Relaxed structures: Pm-3m YMg(110) on R3m InGaZnO4(11-20)

7 cells of YMg(110) on 3 of InGaZnO4(11-20), with [1-1-2] along [2-201]; the film is strained by +4.1% and −1.0% in the plane and +0.4% along its normal. The learned potential PET-MAD placed the film on the substrate, for up to three pairs of terminations. DFT then relaxed up to 6 Å on each side of the interface, with the rest of the substrate held and the rest of the film rigid, and the same atoms of each slab alone.

The interface (33 Ga, 33 In, 35 Mg, 132 O, 35 Y and 33 Zn atoms), relaxed in r2SCAN+rVV10:
301
Lattice="-3.822 8.5737 0 -13.3769 -8.5737 0 0 0 43.2" pbc="T T F"
O -15.221 -4.394 6.762
O -9.488 -4.394 6.762
O -15.274 -0.741 6.791
O -9.541 -0.741 6.791
O -3.808 -0.741 6.791
O -7.577 4.18 6.762
O -13.064 -6.434 6.872
O -11.594 -2.841 6.904
O -5.861 -2.841 6.904
O -11.153 2.14 6.872
O -5.42 2.14 6.872
O -3.95 5.733 6.904
In -11.442 -5.138 7.019
Ga -15.481 -2.555 7.033
Ga -9.748 -2.555 7.033
Ga -4.015 -2.555 7.033
In -9.531 3.436 7.019
In -3.798 3.436 7.019
Zn -13.01 -8.293 7.131
Zn -11.1 0.28 7.131
Zn -5.367 0.28 7.131
O -10.463 -6.574 8.432
In -14.308 -5.524 8.433
O -12.35 -0.506 8.4
O -6.617 -0.506 8.4
O -0.884 -0.506 8.4
Zn -14.282 -0.008 8.414
Zn -8.549 -0.008 8.414
Zn -2.816 -0.008 8.414
O -8.553 2 8.432
O -2.82 2 8.432
In -12.398 3.05 8.433
In -6.665 3.05 8.433
Ga -12.453 -2.486 8.514
Ga -6.72 -2.486 8.514
Ga -4.809 6.088 8.514
O -14.339 -2.477 8.577
O -8.607 -2.477 8.577
O -6.696 6.097 8.577
O -12.497 -4.435 8.746
O -10.586 4.138 8.746
O -4.853 4.138 8.746
O -15.241 -0.502 10.126
O -9.508 -0.502 10.126
O -3.775 -0.502 10.126
O -13.399 -6.634 10.162
In -11.465 -5.611 10.189
O -9.589 -4.479 10.156
Ga -15.294 -2.521 10.193
Ga -9.561 -2.521 10.193
O -11.461 -2.397 10.171
O -5.728 -2.397 10.171
Zn -17.178 -0.022 10.182
Zn -11.445 -0.022 10.182
Zn -5.712 -0.022 10.182
O -11.488 1.939 10.162
O -5.755 1.939 10.162
In -9.554 2.963 10.189
In -3.821 2.963 10.189
O -7.678 4.095 10.156
O -1.945 4.095 10.156
Ga -7.65 6.053 10.193
O -3.817 6.177 10.171
O -10.51 -6.6 11.818
In -14.332 -5.541 11.818
O -12.421 -4.467 11.818
O -14.332 -2.5 11.818
Ga -12.421 -2.518 11.818
O -8.599 -2.5 11.818
Ga -6.688 -2.518 11.818
O -12.421 -0.55 11.818
O -0.956 -0.55 11.818
O -6.688 -0.55 11.818
Zn -14.332 0.006 11.818
Zn -8.599 0.006 11.818
Zn -2.866 0.006 11.818
O -8.599 1.974 11.818
O -2.866 1.974 11.818
In -12.421 3.033 11.818
In -6.688 3.033 11.818
O -10.51 4.107 11.818
O -4.777 4.107 11.818
O -6.688 6.074 11.818
Ga -4.777 6.055 11.818
Zn -13.377 -8.567 13.473
O -13.377 -6.6 13.473
In -11.466 -5.541 13.473
O -9.555 -4.467 13.473
Ga -15.288 -2.518 13.473
O -11.466 -2.5 13.473
Ga -9.555 -2.518 13.473
O -5.733 -2.5 13.473
O -15.288 -0.55 13.473
O -9.555 -0.55 13.473
O -3.822 -0.55 13.473
Zn -11.466 0.006 13.473
Zn -5.733 0.006 13.473
O -11.466 1.974 13.473
O -5.733 1.974 13.473
In -9.555 3.033 13.473
In -3.822 3.033 13.473
O -7.644 4.107 13.473
O -1.911 4.107 13.473
Ga -7.644 6.055 13.473
O -3.822 6.074 13.473
O -10.51 -6.6 15.128
In -14.332 -5.541 15.128
O -12.421 -4.467 15.128
O -14.332 -2.5 15.128
Ga -12.421 -2.518 15.128
O -8.599 -2.5 15.128
Ga -6.688 -2.518 15.128
O -12.421 -0.55 15.128
O -0.956 -0.55 15.128
O -6.688 -0.55 15.128
Zn -14.332 0.006 15.128
Zn -8.599 0.006 15.128
Zn -2.866 0.006 15.128
O -8.599 1.974 15.128
O -2.866 1.974 15.128
In -12.421 3.033 15.128
In -6.688 3.033 15.128
O -10.51 4.107 15.128
O -4.777 4.107 15.128
O -6.688 6.074 15.128
Ga -4.777 6.055 15.128
Zn -13.377 -8.567 16.783
O -13.377 -6.6 16.783
In -11.466 -5.541 16.783
O -9.555 -4.467 16.783
Ga -15.288 -2.518 16.783
O -11.466 -2.5 16.783
Ga -9.555 -2.518 16.783
O -5.733 -2.5 16.783
O -15.288 -0.55 16.783
O -9.555 -0.55 16.783
O -3.822 -0.55 16.783
Zn -11.466 0.006 16.783
Zn -5.733 0.006 16.783
O -11.466 1.974 16.783
O -5.733 1.974 16.783
In -9.555 3.033 16.783
In -3.822 3.033 16.783
O -7.644 4.107 16.783
O -1.911 4.107 16.783
Ga -7.644 6.055 16.783
O -3.822 6.074 16.783
O -10.51 -6.6 18.438
In -14.332 -5.541 18.438
O -12.421 -4.467 18.438
O -14.332 -2.5 18.438
Ga -12.421 -2.518 18.438
O -8.599 -2.5 18.438
Ga -6.688 -2.518 18.438
O -12.421 -0.55 18.438
O -0.956 -0.55 18.438
O -6.688 -0.55 18.438
Zn -14.332 0.006 18.438
Zn -8.599 0.006 18.438
Zn -2.866 0.006 18.438
O -8.599 1.974 18.438
O -2.866 1.974 18.438
In -12.421 3.033 18.438
In -6.688 3.033 18.438
O -10.51 4.107 18.438
O -4.777 4.107 18.438
O -6.688 6.074 18.438
Ga -4.777 6.055 18.438
In -11.435 -5.523 20.047
O -11.45 1.926 20.02
O -13.344 -6.645 20.075
O -9.53 -4.461 20.139
Ga -15.262 -2.522 20.124
Ga -9.537 -2.505 20.122
O -5.727 -2.497 20.087
O -11.468 -2.404 20.128
O -15.268 -0.555 20.145
O -3.794 -0.573 20.099
O -9.504 -0.515 20.137
Zn -11.426 -0.027 20.056
Zn -5.707 -0.006 20.073
O -5.741 1.974 20.116
In -3.838 3.002 20.083
In -9.554 3.053 20.052
O -7.621 4.111 20.094
O -1.919 4.1 20.098
Ga -7.642 6.045 20.078
O -3.809 6.065 20.105
Zn -3.834 8.532 20.084
In -14.317 -5.602 21.616
O -10.562 4.13 21.627
O -10.542 -6.549 21.703
O -12.425 -4.476 21.675
Ga -6.744 -2.544 21.745
O -6.661 -0.606 21.739
Zn -14.331 0.067 21.747
Zn -8.446 0.187 21.691
O -2.828 1.866 21.681
O -6.633 5.966 21.723
Ga -12.387 -2.569 21.803
O -14.363 -2.503 21.833
O -8.685 -2.506 21.812
O -0.924 -0.565 21.813
Zn -2.939 -0.098 21.827
O -8.55 2.163 21.772
In -12.392 2.981 21.782
In -6.646 3.115 21.773
Ga -4.726 5.989 21.76
O -4.695 4.023 21.873
O -12.462 -0.574 21.998
Zn -11.295 0.837 22.848
Zn -16.882 -0.321 23.281
Zn -5.396 -0.189 23.253
O -9.623 -0.1 23.263
O -6.03 1.766 23.305
In -11.447 -5.554 23.374
O -14.994 -4.867 23.414
Ga -3.836 -2.187 23.356
In -9.698 3.083 23.387
O -3.739 6.096 23.424
O -5.863 -2.739 23.453
O -11.451 -2.516 23.522
Ga -9.477 -2.002 23.485
In -3.78 2.628 23.462
Ga -15.188 -2.971 23.554
O -14.937 -0.066 23.712
O -9.47 -4.762 23.959
O -7.166 4.622 24.064
Y -13.029 -1.08 24.453
O -13.602 -7.428 24.575
O -2.521 -1.463 24.828
O -11.732 0.533 24.916
Y -5.271 5.217 25.021
Y -7.069 -2.313 25.235
Y -13.881 -5.213 25.278
Mg -10.59 -3.556 25.322
Mg -9.755 0.19 25.296
Y -12.164 2.614 25.334
Y -6.453 1.506 25.368
Mg -15.518 0.905 25.461
Mg -8.377 4.144 25.69
Mg -4.275 -0.875 25.862
Y -1.408 0.053 25.917
Mg -15.641 -2.311 26.109
Mg -3.543 2.592 26.214
Mg -13.273 -2.834 28.029
Mg -7.802 -4.154 28.146
Mg -6.114 3.348 28.118
Y -11.006 -5.364 28.238
Mg -6.979 -0.475 28.225
Mg -12.485 0.694 28.206
Y -10.037 -1.743 28.288
Y -9.224 2.014 28.277
Mg -14.188 -6.478 28.372
Mg -5.435 6.752 28.43
Y -4.752 -2.9 28.467
Y -15.715 -0.354 28.469
Y -3.037 4.506 28.525
Y -3.921 0.752 28.593
Mg -11.377 -7.191 31.028
Y -13.698 -4.742 31.028
Mg -10.558 -3.517 31.028
Mg -16.018 -2.292 31.028
Y -7.419 -2.292 31.028
Y -12.879 -1.067 31.028
Mg -4.279 -1.067 31.028
Mg -9.739 0.157 31.028
Y -1.14 0.158 31.028
Y -6.6 1.382 31.028
Y -12.06 2.607 31.028
Mg -3.46 2.607 31.028
Mg -8.92 3.832 31.028
Y -5.781 5.057 31.028
Mg -14.099 -6.58 33.659
Mg -7.82 -4.13 33.659
Mg -13.28 -2.905 33.659
Mg -7.001 -0.455 33.659
Mg -12.461 0.769 33.659
Mg -6.182 3.219 33.659
Mg -5.363 6.894 33.659
Y -10.964 -5.354 33.755
Y -4.684 -2.905 33.755
Y -10.144 -1.68 33.755
Y -15.604 -0.455 33.755
Y -3.865 0.77 33.755
Y -9.325 1.995 33.755
Y -3.046 4.444 33.755
Y -13.692 -4.744 36.247
Y -7.413 -2.295 36.247
Y -12.873 -1.07 36.247
Y -1.134 0.155 36.247
Y -6.594 1.38 36.247
Y -12.054 2.605 36.247
Y -5.775 5.054 36.247
Mg -11.368 -7.192 36.444
Mg -10.549 -3.517 36.444
Mg -16.009 -2.292 36.444
Mg -4.27 -1.067 36.444
Mg -9.73 0.157 36.444
Mg -3.451 2.607 36.444
Mg -8.911 3.832 36.444

The strained slab of Pm-3m YMg(110) alone (35 Mg and 35 Y atoms), relaxed in r2SCAN+rVV10:
70
Lattice="-3.822 8.5737 0 -13.3769 -8.5737 0 0 0 24" pbc="T T F"
Mg -11.349 -7.18 6.58
Mg -10.53 -3.509 6.579
Mg -15.988 -2.276 6.579
Mg -4.251 -1.058 6.579
Mg -9.71 0.175 6.578
Mg -3.433 2.618 6.577
Mg -8.892 3.846 6.581
Y -13.671 -4.732 6.788
Y -7.394 -2.28 6.788
Y -12.85 -1.057 6.786
Y -1.115 0.167 6.787
Y -6.572 1.392 6.788
Y -12.034 2.618 6.787
Y -5.751 5.068 6.787
Y -10.936 -5.344 9.267
Y -4.657 -2.892 9.269
Y -10.118 -1.668 9.267
Y -15.578 -0.444 9.268
Y -3.84 0.782 9.266
Y -9.3 2.006 9.268
Y -3.018 4.456 9.267
Mg -14.072 -6.57 9.382
Mg -7.793 -4.119 9.382
Mg -13.253 -2.895 9.382
Mg -6.975 -0.444 9.383
Mg -12.434 0.78 9.383
Mg -6.156 3.229 9.381
Mg -5.336 6.903 9.383
Mg -11.362 -7.178 12.007
Y -13.683 -4.728 12.007
Mg -10.543 -3.503 12.007
Mg -16.003 -2.278 12.007
Y -7.404 -2.278 12.007
Y -12.864 -1.053 12.007
Mg -4.264 -1.053 12.007
Mg -9.725 0.171 12.007
Y -1.125 0.171 12.007
Y -6.585 1.396 12.007
Y -12.045 2.621 12.007
Mg -3.446 2.621 12.007
Mg -8.905 3.846 12.007
Y -5.766 5.071 12.007
Mg -14.084 -6.566 14.638
Mg -7.805 -4.116 14.638
Mg -13.265 -2.891 14.638
Mg -6.986 -0.442 14.638
Mg -12.446 0.783 14.638
Mg -6.167 3.233 14.638
Mg -5.348 6.907 14.638
Y -10.949 -5.34 14.733
Y -4.67 -2.891 14.733
Y -10.13 -1.666 14.733
Y -15.59 -0.441 14.733
Y -3.851 0.784 14.733
Y -9.311 2.009 14.733
Y -3.032 4.458 14.733
Y -13.677 -4.73 17.226
Y -7.398 -2.281 17.226
Y -12.858 -1.056 17.226
Y -1.119 0.169 17.226
Y -6.579 1.394 17.226
Y -12.039 2.619 17.226
Y -5.76 5.068 17.226
Mg -11.353 -7.178 17.423
Mg -10.534 -3.503 17.423
Mg -15.994 -2.278 17.423
Mg -4.255 -1.054 17.423
Mg -9.715 0.171 17.423
Mg -3.436 2.621 17.423
Mg -8.896 3.846 17.423
